Relaxed structures: P63/mmc Zr(0001) on Pnnm FeSe2(010)

11 cells of Zr(0001) on 6 of FeSe2(010), with [14-50] along [102]; the film is strained by +2.1% and +0.3% in the plane and −0.8% along its normal. The learned potential PET-MAD placed the film on the substrate, for up to three pairs of terminations. DFT then relaxed up to 6 Å on each side of the interface, with the rest of the substrate held and the rest of the film rigid, and the same atoms of each slab alone.

The interface (Fe48Se96Zr55), relaxed in r2SCAN+rVV10:
199
Lattice="7.1433 4.7704 0 -7.1433 9.5407 0 0 0 48" pbc="T T F"
Se -0.001 3.744 7.256
Se 3.571 3.744 7.256
Se -3.573 8.515 7.256
Se -0.001 8.515 7.256
Se 3.571 8.515 7.256
Se -0.001 13.285 7.256
Fe -1.788 2.478 8.156
Fe 1.784 2.478 8.156
Fe -5.359 7.248 8.156
Fe -1.788 7.248 8.156
Fe 1.784 7.248 8.156
Fe -1.788 12.019 8.156
Se -0.001 1.02 8.733
Se -3.573 5.79 8.733
Se -0.001 5.79 8.733
Se 3.57 5.79 8.733
Se -3.573 10.561 8.733
Se -0.001 10.561 8.733
Se -1.788 3.416 10.165
Se 1.784 3.416 10.165
Se -5.36 8.186 10.165
Se -1.788 8.186 10.165
Se 1.784 8.186 10.165
Se -1.788 12.956 10.165
Fe -0.001 4.764 10.918
Fe 3.57 4.764 10.918
Fe -3.573 9.534 10.918
Fe -0.001 9.534 10.918
Fe 3.57 9.534 10.918
Fe -0.001 14.305 10.918
Se 1.784 1.367 11.666
Se -1.788 6.138 11.666
Se 1.784 6.138 11.666
Se 5.355 6.138 11.666
Se -1.788 10.908 11.666
Se 1.784 10.908 11.666
Se 0 3.752 13.034
Se 3.572 3.752 13.034
Se -3.572 8.523 13.034
Se 0 8.523 13.034
Se 3.572 8.523 13.034
Se 0 13.293 13.034
Fe -1.786 2.385 13.785
Fe 1.786 2.385 13.785
Fe -5.357 7.156 13.785
Fe -1.786 7.156 13.785
Fe 1.786 7.156 13.785
Fe -1.786 11.926 13.785
Se 0 1.018 14.535
Se -3.572 5.788 14.535
Se 0 5.788 14.535
Se 3.572 5.788 14.535
Se -3.572 10.559 14.535
Se 0 10.559 14.535
Se -1.786 3.403 15.907
Se 1.786 3.403 15.907
Se -5.357 8.174 15.907
Se -1.786 8.174 15.907
Se 1.786 8.174 15.907
Se -1.786 12.944 15.907
Fe 0 0 16.657
Fe -3.572 4.77 16.657
Fe 0 4.77 16.657
Fe 3.572 4.77 16.657
Fe -3.572 9.541 16.657
Fe 0 9.541 16.657
Se 1.786 1.367 17.407
Se -1.786 6.137 17.407
Se 1.786 6.137 17.407
Se 5.357 6.137 17.407
Se -1.786 10.908 17.407
Se 1.786 10.908 17.407
Se 0 3.752 18.779
Se 3.572 3.752 18.779
Se -3.572 8.523 18.779
Se 0 8.523 18.779
Se 3.572 8.523 18.779
Se 0 13.293 18.779
Fe -1.786 2.385 19.53
Fe 1.786 2.385 19.53
Fe -5.357 7.156 19.53
Fe -1.786 7.156 19.53
Fe 1.786 7.156 19.53
Fe -1.786 11.926 19.53
Se 0 1.018 20.28
Se -3.572 5.788 20.28
Se 0 5.788 20.28
Se 3.572 5.788 20.28
Se -3.572 10.559 20.28
Se 0 10.559 20.28
Se -1.786 3.403 21.652
Se 1.786 3.403 21.652
Se -5.357 8.174 21.652
Se -1.786 8.174 21.652
Se 1.786 8.174 21.652
Se -1.786 12.944 21.652
Fe 0 0 22.402
Fe -3.572 4.77 22.402
Fe 0 4.77 22.402
Fe 3.572 4.77 22.402
Fe -3.572 9.541 22.402
Fe 0 9.541 22.402
Se 1.786 1.367 23.152
Se -1.786 6.137 23.152
Se 1.786 6.137 23.152
Se 5.357 6.137 23.152
Se -1.786 10.908 23.152
Se 1.786 10.908 23.152
Se 3.553 3.748 24.504
Se -0.022 3.75 24.519
Se -3.548 8.537 24.519
Se 0.013 8.531 24.524
Se 3.569 8.525 24.531
Se 0.013 13.298 24.501
Fe -1.78 11.928 25.237
Fe 1.757 2.364 25.26
Fe 5.337 7.136 25.298
Fe -5.325 7.169 25.266
Fe -1.767 7.169 25.297
Fe 1.783 7.155 25.302
Se -0.007 1.025 26.033
Se -3.553 5.814 26.042
Se -0.006 5.8 26.041
Se 3.55 5.775 26.044
Se -3.581 10.598 26.034
Se 0.031 10.598 26.007
Se -5.275 8.255 27.326
Se -1.77 12.973 27.26
Se -1.853 3.435 27.416
Se 1.691 3.396 27.36
Se -1.727 8.299 27.414
Se 1.786 8.264 27.426
Fe 3.507 4.61 28.057
Fe -0.098 4.726 28.108
Fe 3.56 9.539 28.142
Fe 0.048 9.614 28.146
Fe 0.043 14.194 28.053
Fe -3.487 9.561 28.157
Se -1.706 10.954 28.824
Se 5.305 5.699 29.02
Se 1.737 5.859 29
Se -1.794 6.006 29.02
Se 1.874 10.884 29.007
Se -5.337 10.521 29.209
Zr 1.181 3.269 30.059
Zr -1.953 3.313 30.188
Zr 1.762 8.283 30.226
Zr -1.636 8.476 30.268
Zr -4.789 8.408 30.591
Zr -3.2 11.561 30.828
Zr 6.749 4.734 30.944
Zr 3.468 5.194 30.88
Zr 0.034 11.038 30.87
Zr -0.034 5.711 30.959
Zr -3.492 5.776 30.995
Zr 3.215 7.174 33.087
Zr 0.011 7.582 33.129
Zr -0.736 1.904 33.163
Zr 1.468 4.285 33.22
Zr -3.181 7.848 33.22
Zr -4.771 10.733 33.23
Zr 4.685 3.838 33.276
Zr -1.869 4.773 33.322
Zr 1.818 9.987 33.274
Zr -1.508 10.361 33.252
Zr 0.773 12.926 33.312
Zr 1.134 2.463 35.762
Zr -2.113 2.896 35.762
Zr 6.329 4.631 35.762
Zr 3.082 5.065 35.762
Zr -0.165 5.498 35.762
Zr -3.412 5.932 35.762
Zr 1.783 8.1 35.762
Zr -1.464 8.534 35.762
Zr -4.711 8.968 35.762
Zr 0.484 11.136 35.762
Zr -2.763 11.57 35.762
Zr -0.641 1.754 38.354
Zr 4.554 3.922 38.354
Zr 1.307 4.356 38.354
Zr -1.94 4.79 38.354
Zr 3.255 6.958 38.354
Zr 0.008 7.392 38.354
Zr -3.239 7.826 38.354
Zr 1.957 9.994 38.354
Zr -1.291 10.428 38.354
Zr -4.537 10.861 38.354
Zr 0.658 13.03 38.354
Zr 1.112 2.47 40.763
Zr -2.135 2.903 40.763
Zr 6.307 4.638 40.763
Zr 3.06 5.072 40.763
Zr -0.187 5.505 40.763
Zr -3.434 5.939 40.763
Zr 1.762 8.107 40.763
Zr -1.486 8.541 40.763
Zr -4.732 8.975 40.763
Zr 0.463 11.143 40.763
Zr -2.784 11.577 40.763

The strained slab of P63/mmc Zr(0001) alone (Zr55), relaxed in r2SCAN+rVV10:
55
Lattice="7.1433 4.7704 0 -7.1433 9.5407 0 0 0 23.04" pbc="T T F"
Zr 1.125 2.58 6.526
Zr -2.122 3.014 6.526
Zr 6.32 4.748 6.526
Zr 3.073 5.182 6.526
Zr -0.174 5.616 6.526
Zr -3.421 6.049 6.526
Zr 1.774 8.218 6.526
Zr -1.473 8.651 6.526
Zr -4.72 9.085 6.526
Zr 0.475 11.253 6.526
Zr -2.772 11.687 6.526
Zr -0.623 1.858 8.92
Zr 4.572 4.027 8.92
Zr 1.325 4.46 8.92
Zr -1.922 4.894 8.92
Zr 3.273 7.062 8.92
Zr 0.026 7.496 8.92
Zr -3.221 7.93 8.92
Zr 1.974 10.098 8.92
Zr -1.272 10.532 8.92
Zr -4.519 10.965 8.92
Zr 0.676 13.134 8.92
Zr 1.165 2.565 11.516
Zr -2.082 2.998 11.516
Zr 6.36 4.733 11.516
Zr 3.113 5.167 11.516
Zr -0.134 5.601 11.516
Zr -3.381 6.034 11.516
Zr 1.814 8.203 11.516
Zr -1.433 8.636 11.516
Zr -4.679 9.07 11.516
Zr 0.516 11.238 11.516
Zr -2.731 11.672 11.516
Zr -0.61 1.856 14.107
Zr 4.585 4.025 14.107
Zr 1.338 4.458 14.107
Zr -1.909 4.892 14.107
Zr 3.287 7.06 14.107
Zr 0.04 7.494 14.107
Zr -3.207 7.928 14.107
Zr 1.988 10.096 14.107
Zr -1.259 10.53 14.107
Zr -4.506 10.963 14.107
Zr 0.689 13.132 14.107
Zr 1.143 2.572 16.517
Zr -2.104 3.006 16.517
Zr 6.339 4.74 16.517
Zr 3.092 5.174 16.517
Zr -0.155 5.608 16.517
Zr -3.402 6.041 16.517
Zr 1.793 8.21 16.517
Zr -1.454 8.643 16.517
Zr -4.701 9.077 16.517
Zr 0.494 11.245 16.517
Zr -2.753 11.679 16.517
